Relaxed crystal structures

Th5Sn4 (P63/mcm), relaxed in r2SCAN+rVV10:
{"group": "P6_3/mcm", "cell": {"a": 9.677, "c": 6.553}, "sites": [["Th", "4d", "1/3", "2/3", 0], ["Th", "6g", 0.2784, 0, 0.25], ["Sn", "2b", 0, 0, 0], ["Sn", "6g", 0.6184, 0, 0.25]]}

Ti2Sn3 (Cmce), relaxed in r2SCAN+rVV10:
{"group": "Cmce", "cell": {"a": 5.939, "b": 19.916, "c": 6.999}, "sites": [["Ti", "8e", 0.25, 0.1632, 0.25], ["Ti", "8f", 0, 0.0807, 0.5472], ["Sn", "8e", 0.25, 0.0202, 0.25], ["Sn", "8f", 0, 0.1213, 0.9263], ["Sn", "8f", 0, 0.2244, 0.5719]]}

Ti2Sn (P63/mmc), relaxed in r2SCAN+rVV10:
{"group": "P6_3/mmc", "cell": {"a": 4.719, "c": 5.607}, "sites": [["Ti", "2a", 0, 0, 0], ["Ti", "2c", "1/3", "2/3", 0.25], ["Sn", "2d", "1/3", "2/3", 0.75]]}

Ti2Sn (P63/mmc), relaxed in rev-vdW-DF2:
{"group": "P6_3/mmc", "cell": {"a": 4.721, "c": 5.594}, "sites": [["Ti", "2a", 0, 0, 0], ["Ti", "2c", "1/3", "2/3", 0.25], ["Sn", "2d", "1/3", "2/3", 0.75]]}

Ti3Sn (Cmcm), relaxed in r2SCAN+rVV10:
{"group": "Cmcm", "cell": {"a": 5.745, "b": 10.536, "c": 4.72}, "sites": [["Ti", "4c", 0, 0.1773, 0.25], ["Ti", "8g", 0.2418, 0.9275, 0.25], ["Sn", "4c", 0, 0.6682, 0.25]]}
